Relaxed surfaces of CoNiGa2 (Fm-3m)

Miller indices refer to the conventional cell with roughly a = 5.7 Å. A slab's termination, or an adsorbate's site, needn't be the most stable one. Unless it was free, the lattice is the bulk crystal's, which may come from another functional.

A (110) slab with Cl added as an adsorbate (ClCo10Ga20Ni10, net moment 13 μB), relaxed in r2SCAN with the first 24 atoms held:
41
Lattice="4.0721 5.7589 0 -4.0721 5.7589 0 0 0 22.1643" pbc="T T F"
Ga -2.036 4.304 5.628
Ga 2.036 4.304 5.628
Ga -2.036 7.214 5.628
Ga 2.036 7.214 5.628
Co 0 0 5.791
Co 0 5.759 5.791
Ni 0 2.879 5.853
Ni 0 8.638 5.853
Ga 0 1.427 7.78
Co -2.036 2.879 7.826
Co 2.036 2.879 7.826
Ga 0 4.332 7.78
Ni -2.036 5.759 7.834
Ni 2.036 5.759 7.834
Ga 0 7.186 7.78
Ga 0 10.09 7.78
Co 0 0 9.832
Ni 0 2.879 9.832
Ga -2.036 4.324 9.832
Ga 2.036 4.324 9.832
Co 0 5.759 9.832
Ga -2.036 7.194 9.832
Ga 2.036 7.194 9.832
Ni 0 8.638 9.832
Co 2.023 2.896 11.841
Ni -2.046 5.737 11.831
Co 2.03 8.619 11.848
Ga -0.004 1.434 11.889
Ga -0.011 4.297 11.89
Ni 2.021 5.773 11.864
Ga -0.029 7.195 11.851
Ga -0.013 10.108 11.88
Co -0.014 5.707 13.821
Ni -0.007 8.706 13.789
Ni 0.072 2.848 13.867
Co -3.97 5.809 13.906
Ga -1.907 7.225 13.934
Ga -2.02 4.286 14.024
Ga 1.851 7.198 13.977
Ga 2.051 4.341 14.053
Cl -0.514 1.474 15.753
